Relaxed structures: amorphous Si72Ta17Y11 oxynitride with 30% N

A learned potential made each cell by melting and quenching, and set its density. DFT then relaxed only the atoms.

A cell of the glass (N16O37Si22Ta5Y3), relaxed in r2SCAN:
83
Lattice="10.4268 0 0 0 10.4268 0 0 0 10.4268" pbc="T T T"
O 6.587 3.492 0.163
Ta 7.08 8.087 0.239
O 9.589 1.367 0.322
N 6.671 9.97 0.322
O 2.979 6.738 0.548
O 0.226 6.269 0.714
O 3.608 9.259 0.734
O 2.794 1.4 0.79
Si 1.776 5.676 0.796
Si 7.73 4.287 1.074
N 5.605 7.479 1.442
Si 3.908 7.783 1.376
Ta 2.569 3.161 1.529
Si 3.327 0.139 1.666
Si 8.975 1.724 1.804
N 9.087 3.472 1.848
N 8.197 7.452 1.771
Si 6.421 0.253 1.902
O 7.318 1.599 1.875
Si 9.893 7.13 1.944
O 0.558 8.318 2.136
O 4.859 0.489 2.236
O 4.186 3.364 2.305
N 1.757 4.847 2.305
N 6.907 5.069 2.275
Si 6.746 6.73 2.557
O 1.188 2.405 2.804
O 3.214 7.838 2.859
N 2.118 10.298 2.861
O 7.16 9.75 2.989
N 9.568 0.7 3.107
Ta 10.413 4.358 3.09
Si 1.795 8.631 3.233
N 9.947 6.222 3.43
Si 0.872 0.921 3.551
Y 5.398 4.465 3.708
Si 8.485 9.978 3.984
N 5.957 6.674 4.051
Si 10.201 7.472 4.732
N 8.984 8.606 4.72
O 10.172 3.748 4.784
N 1.285 8.233 4.76
O 4.858 9.162 5.049
O 1.016 0.862 5.124
O 7.505 0.331 5.237
Si 5.093 7.522 5.168
O 6.738 3.593 5.35
O 3.765 6.641 5.629
O 4.332 4.119 5.925
O 10.211 6.353 6.027
Ta 5.999 10.253 6.126
Y 8.73 4.444 6.195
Si 5.612 3.161 6.427
N 5.102 1.522 6.5
O 6.023 7.666 6.557
Y 1.288 9.754 6.644
Si 3.646 5.434 6.72
N 2.096 5.139 7.421
Si 0.802 6.358 7.366
O 8.881 2.968 7.61
O 3.1 0.131 7.663
O 1.245 7.814 7.713
O 4.785 5.752 7.835
O 7.576 5.935 7.825
O 10.095 0.273 7.94
Si 3.97 1.404 7.948
O 6.147 3.565 7.911
Si 6.092 6.696 7.856
O 6.472 9.866 7.935
O 3.305 2.88 8.096
O 10.106 5.622 8.361
Si 2.083 3.822 8.632
O 0.833 2.796 8.684
Ta 9.681 1.773 8.811
O 7.525 1.538 9.131
Si 8.739 6.127 9.051
O 5.986 7.492 9.22
Si 6.391 0.312 9.287
N 5.109 1.433 9.267
Si 6.295 2.698 9.258
O 8.62 7.662 9.507
N 2.243 4.305 10.267
O 8.338 5.172 10.261

A cell of the glass (N15O36Si20Ta5Y4), relaxed in r2SCAN:
80
Lattice="10.3087 0 0 0 10.3087 0 0 0 10.3087" pbc="T T T"
O 6.8 2.15 0.019
Si 2.933 8.062 0.012
O 6.939 8.189 0.051
Si 0.236 3.161 0.331
O 2.184 6.648 0.368
O 1.306 4.42 0.483
O 9.018 3.446 0.786
N 5.852 5.739 0.988
Ta 2.364 0.777 1.296
Si 7.805 2.43 1.308
N 0.812 2.004 1.388
N 2.825 9.122 1.355
Ta 6.951 7.314 1.738
O 8.806 7.121 1.824
N 8.461 1.141 2.242
O 7.001 3.477 2.325
Si 5.847 4.718 2.372
O 3.678 1.462 2.494
Si 10.124 1.244 2.558
Y 2.255 5.259 2.609
O 1.042 7.442 2.688
N 0.969 10.245 2.688
N 4.373 4.099 2.823
O 6.432 8.683 2.832
Si 1.938 8.826 2.786
O 3.655 6.852 2.861
Si 9.787 7.133 3.138
N 6.69 5.81 3.468
Si 3.846 2.736 3.608
O 9.909 5.591 3.62
O 2.231 3.195 3.745
O 10.153 2.244 3.96
O 9.37 8.458 3.999
Y 7.514 9.976 4.186
Y 8.335 4.035 4.426
Si 3.44 7.164 4.415
N 2.767 8.801 4.366
Si 1.232 2.516 4.872
O 2.395 5.969 4.886
O 7.096 2.114 4.983
Si 6.273 6.426 4.992
O 1.793 0.993 5.1
N 4.32 2.094 5.133
O 4.762 6.925 5.31
Ta 3.55 0.116 5.446
O 7.126 7.766 5.392
O 5.596 0.02 5.546
Y 0.451 9.369 5.558
Si 5.837 1.674 5.878
O 6.787 5.245 6.064
N 1.164 3.534 6.157
O 9.488 5.003 6.162
Ta 1.015 5.659 6.341
O 0.714 7.489 6.265
N 8.59 9.542 6.485
N 9.289 1.875 6.689
Si 7.619 8.227 6.903
N 2.996 10.11 7.134
Si 9.109 0.454 7.547
O 6.068 1.785 7.546
Ta 9.914 3.404 7.458
O 8.172 6.879 7.633
Si 7.352 5.463 7.655
O 6.304 8.594 7.784
O 0.394 10.291 7.906
O 8.211 4.211 8.161
N 1.33 5.405 8.177
Si 1.949 10.122 8.461
O 6.014 5.657 8.554
O 8.111 0.56 8.824
Si 6.607 1.189 9.008
O 0.293 2.727 9.106
O 1.998 8.664 9.144
Si 5.795 8.714 9.312
O 5.568 0.011 9.51
O 3.709 4.971 9.633
Si 2.106 5.355 9.638
O 2.404 0.823 9.689
N 4.489 7.645 9.704
Si 5.027 5.945 9.806

A cell of the glass (N16O37Si22Ta5Y3), relaxed in r2SCAN:
83
Lattice="10.4268 0 0 0 10.4268 0 0 0 10.4268" pbc="T T T"
N 2.468 3.171 0.085
O 5.489 2.547 0.407
Si 0.406 7.386 0.5
O 6.373 8.478 0.848
Si 6.685 1.606 0.971
O 1.786 0.579 1.091
O 0.679 6.034 1.29
O 0.014 2.92 1.621
O 10.147 8.451 1.563
O 4.146 4.689 1.682
O 5.845 0.498 1.854
O 7.793 2.274 1.926
Y 1.731 4.401 1.919
O 8.492 4.699 2.332
Si 9.041 3.168 2.44
Si 6.799 8.513 2.438
Si 2.03 10.2 2.464
O 2.568 8.592 2.598
O 7.544 7.096 2.651
N 7.996 9.65 3.034
O 5.101 2.52 3.132
Si 9.759 9.101 3.051
Si 5.059 0.912 3.222
O 0.555 10.246 3.184
O 5.356 8.544 3.305
N 3.533 0.199 3.397
Ta 4.658 4.252 3.418
Si 7.792 5.694 3.402
Si 3.767 8.895 3.71
O 6.272 5.243 3.817
O 9.286 2.943 4.019
N 2.832 4.056 3.95
O 6.101 0.692 4.521
N 9.771 8.32 4.524
Si 7.619 10.354 4.594
O 8.793 5.777 4.687
N 8.971 0.666 5.337
N 3.476 8.379 5.316
Si 9.74 2.236 5.422
Si 2.392 3.24 5.391
Si 9.799 6.886 5.352
N 1.011 2.294 5.61
N 1.06 6.507 5.618
O 3.508 2.043 5.741
O 5.346 3.652 5.77
O 7.26 9.237 5.798
Si 2.035 7.882 6.123
O 1.061 9.209 6.507
Ta 9.416 9.378 6.52
N 2.853 4.498 6.579
O 9.156 3.098 6.714
Y 2.182 0.644 6.787
Ta 5.241 1.908 6.829
Y 5.384 8.626 6.797
N 9.218 7.415 6.919
Si 4.499 4.416 6.992
Si 1.659 5.633 6.994
O 4.45 0.178 7.089
O 5.483 5.661 7.421
O 6.879 1.402 7.633
N 2.47 7.064 7.626
O 0.445 4.927 7.786
Si 9.574 3.934 8.053
N 4.61 3.133 8.194
N 8.927 10.067 8.164
N 8.326 5.12 8.374
Si 8.783 6.838 8.462
Si 6.68 5.566 8.639
Si 7.52 0.338 8.71
O 1.628 1.076 8.775
N 7.075 7.233 8.82
O 6.272 9.655 8.839
O 10.053 2.951 9.267
Si 3.015 7.115 9.258
O 4.49 7.958 9.283
O 3.359 5.575 9.633
O 9.784 7.221 9.674
Si 6.074 8.28 9.721
O 5.943 4.965 9.911
Ta 4.307 3.884 10.136
O 7.546 0.974 10.194
O 1.877 7.796 10.219
Ta 1.065 1.97 10.263

A cell of the glass (N16O37Si22Ta5Y3), relaxed in r2SCAN:
83
Lattice="10.4268 0 0 0 10.4268 0 0 0 10.4268" pbc="T T T"
Si 8.021 0.538 0.018
Y 2.876 9.566 0.085
O 4.548 1.053 0.321
Ta 1.516 6.535 0.276
O 8.856 6.939 0.372
O 6.292 3.172 0.692
Si 6.531 4.746 0.707
O 0.877 0.78 0.874
O 5.068 5.406 0.886
O 0.213 3.272 1.025
O 2.463 5.26 1.394
N 7.345 0.827 1.548
O 0.761 7.734 1.618
Ta 5.458 1.842 1.813
Si 8.716 6.37 1.888
Si 3.932 4.953 1.977
N 7.53 5.101 2.112
O 10.089 5.523 2.191
O 3.113 9.347 2.171
N 4.072 3.272 2.408
Si 0.648 0.795 2.568
Ta 10.344 3.749 2.876
Si 0 8.207 2.938
N 9.699 1.788 2.989
N 8.732 7.732 2.958
O 0.13 9.79 3.046
O 4.759 0.704 3.142
Si 8.08 1.139 3.056
N 2.158 1.18 3.257
O 4.199 5.895 3.29
O 7.072 2.573 3.403
Si 3.336 10.286 3.436
Si 2.911 2.684 3.597
O 1.594 3.733 3.604
Si 7.451 4.21 3.67
O 6.227 7.534 3.936
Si 7.624 8.437 4.076
N 7.701 10.237 4.122
O 0.64 7.535 4.223
N 8.989 4.163 4.443
Si 5.303 6.267 4.392
O 6.265 4.899 4.582
O 3.352 9.666 4.901
O 3.584 2.671 5.036
Si 0.529 7.076 5.737
O 4.517 6.504 5.81
N 7.878 8.459 5.815
O 1.826 6.12 5.872
Si 7.467 10.172 5.859
Si 9.508 4.504 6.104
N 9.537 6.239 6.232
O 5.994 0.058 6.369
O 0.543 3.86 6.452
O 8.457 0.835 6.679
O 0.593 8.391 6.682
Y 4.628 3.082 6.764
Si 3.187 6.204 6.751
Si 8.253 7.2 6.906
Y 4 9.707 6.921
O 7.071 6.064 7.24
N 8.652 3.879 7.489
N 3.308 4.708 7.563
O 2.896 7.605 7.594
O 6.396 3.375 8.038
O 4.333 1.416 8.064
Ta 8.106 2.016 8.108
Ta 1.535 4.061 8.112
Si 1.446 8.478 8.058
Si 7.316 4.746 8.157
O 8.519 7.884 8.342
O 2.154 9.9 8.273
O 4.739 9.551 9.142
Si 5.18 0.664 9.238
N 6.857 0.926 9.21
O 1.366 2.462 9.2
N 0.934 5.356 9.215
N 0.562 8.094 9.452
N 9.216 1.65 9.703
O 7.227 5.161 9.722
Si 9.309 8.124 9.734
O 3.02 7.404 10.285
Si 0.322 2.058 10.379
O 8.713 9.499 10.378

A cell of the glass (N16O37Si22Ta5Y3), relaxed in r2SCAN:
83
Lattice="10.4268 0 0 0 10.4268 0 0 0 10.4268" pbc="T T T"
N 6.676 0.112 0.057
Si 6.648 8.846 0.079
O 1.041 5.393 0.434
N 2.524 7.802 0.387
O 10.257 7.756 0.377
Si 10.321 1.257 0.474
Si 2.559 6.081 0.493
Si 2.912 1.543 0.735
N 1.286 2.109 0.662
O 3.16 10.331 0.747
Si 3.785 8.869 0.876
O 7.592 3.519 0.978
Ta 7.411 1.639 1.115
N 8.911 5.926 1.144
N 7.18 8.32 1.671
N 9.122 1.027 1.807
Si 8.514 4.469 1.941
Ta 9.016 7.716 2.104
N 3.35 2.159 2.237
O 2.76 5.724 2.157
Y 1.498 3.611 2.428
O 9.832 3.753 2.395
O 6.152 1.62 2.509
N 4.335 8.68 2.508
O 10.19 9.18 2.525
O 5.168 4.008 2.726
Si 5.95 8.194 2.936
Si 4.759 2.448 2.994
Si 9.827 0.222 3.204
O 7.574 4.948 3.183
N 5.457 6.611 3.413
Ta 3.525 7.064 3.354
Si 6.033 5.034 3.603
O 0.572 1.074 3.869
N 8.702 7.393 4.068
O 6.492 8.956 4.267
O 8.746 10.224 4.363
O 4.524 2.289 4.644
O 1.369 3.996 4.638
Si 8.011 8.868 4.85
O 9.299 4.56 5.121
N 2.916 7.142 5.07
N 5.753 4.599 5.208
Si 8.882 6.143 5.319
Y 1.304 1.901 5.776
Si 0.422 4.704 5.783
Si 4.992 3.218 5.879
N 10.402 6.384 6.124
O 7.483 6.282 6.187
O 8.027 8.719 6.447
O 3.451 9.365 6.513
Si 3.112 7.755 6.667
O 6.107 2.462 6.797
Ta 5.784 5.708 6.807
O 3.109 1.565 7.013
O 4.183 4.158 6.979
O 0.98 3.862 7.063
O 4.586 7.09 7.151
O 0.04 1.224 7.359
Si 3.583 0.136 7.611
Si 0.279 7.082 7.625
O 8.489 2.999 7.685
N 1.917 7.466 7.877
Si 6.934 3.193 8.003
Si 8.443 9.097 7.995
N 7.968 0.323 8.092
O 5.124 0.138 8.154
Si 9.157 1.577 8.165
N 10.063 8.595 8.155
O 6.514 4.733 8.258
Y 2.746 3.58 8.633
O 2.493 10.063 8.722
O 10.059 6.023 8.79
Si 6.458 0.65 8.882
O 7.477 8.349 9.169
O 6.531 2.262 9.293
Ta 1.258 8.876 9.467
O 9.26 1.88 9.812
O 3.645 2.113 9.838
O 3.411 5.2 9.928
O 0.257 10.216 10.306
Si 10.107 6.174 10.394
O 5.082 8.448 10.381

A cell of the glass (N15O36Si20Ta5Y4), relaxed in r2SCAN:
80
Lattice="10.3087 0 0 0 10.3087 0 0 0 10.3087" pbc="T T T"
O 5.935 10.304 0.339
Si 6.891 9.008 0.403
N 0.589 0.439 0.452
Si 5.834 4.172 0.458
Si 1.864 9.586 0.677
Si 1.803 1.656 0.758
O 0.957 6.019 0.862
N 8.536 6.5 0.897
Si 2.022 7.222 0.94
N 3.074 0.448 1.047
Si 9.798 5.386 1.068
O 4.414 4.347 1.218
N 8.41 9.25 1.27
Si 9.489 0.226 1.438
O 3.496 6.729 1.371
O 8.78 1.686 1.597
O 6.999 3.864 1.568
O 6.443 7.981 1.684
Si 8.077 7.682 2.032
N 1.548 8.528 1.966
O 1.34 2.393 2.145
Si 3.792 5.383 2.34
O 9.531 4.774 2.593
Ta 8.028 2.952 2.821
O 10.105 10.28 2.982
O 2.437 5.173 3.16
O 5.029 5.721 3.281
Si 0.914 9.079 3.449
O 6.75 1.878 3.57
Y 5.223 7.738 3.586
O 4.516 9.995 3.625
N 8.204 7.114 3.65
Ta 0.885 1.734 3.843
Si 8.929 5.532 4.016
O 9.451 2.31 4.24
N 1.82 0.005 4.287
O 7.782 4.365 4.274
O 0.44 7.867 4.3
O 6.957 9.46 4.537
O 3.232 8.004 4.645
Si 3.317 9.623 4.711
Ta 5.721 0.804 4.861
O 1.946 2.823 4.855
O 4.568 2.405 4.954
Y 1.753 6.22 4.993
Si 7.67 8.037 5.097
O 9.991 5.431 5.174
O 6.207 7.358 5.52
Si 3.33 3.136 5.718
N 3.417 4.802 5.983
N 4.145 10.235 6.074
Y 7.704 3.193 6.276
O 6.691 1.166 6.388
N 8.45 8.149 6.532
O 6.233 4.509 7.009
N 2.966 2.314 7.226
Ta 4.643 5.396 7.306
O 0.951 7.373 7.26
Si 3.254 0.604 7.358
Y 6.052 8.687 7.382
O 4.548 7.215 7.636
Si 9.541 7.537 7.616
O 1.971 9.95 7.711
O 9.047 3.379 7.822
O 1.128 4.281 8.357
Si 1.29 8.606 8.367
Si 2.525 3.434 8.539
N 9.036 6.088 8.506
O 4.359 0.316 8.572
O 3.722 4.543 8.726
Si 9.818 4.484 8.66
O 9.992 8.762 8.667
N 7.017 8.027 9.347
Si 7.718 6.484 9.649
O 6.483 5.334 9.802
N 2.675 2.431 9.887
N 2.098 8.296 9.854
O 5.596 2.732 10.016
Ta 4.473 1.204 10.205
O 9.663 4.196 10.293
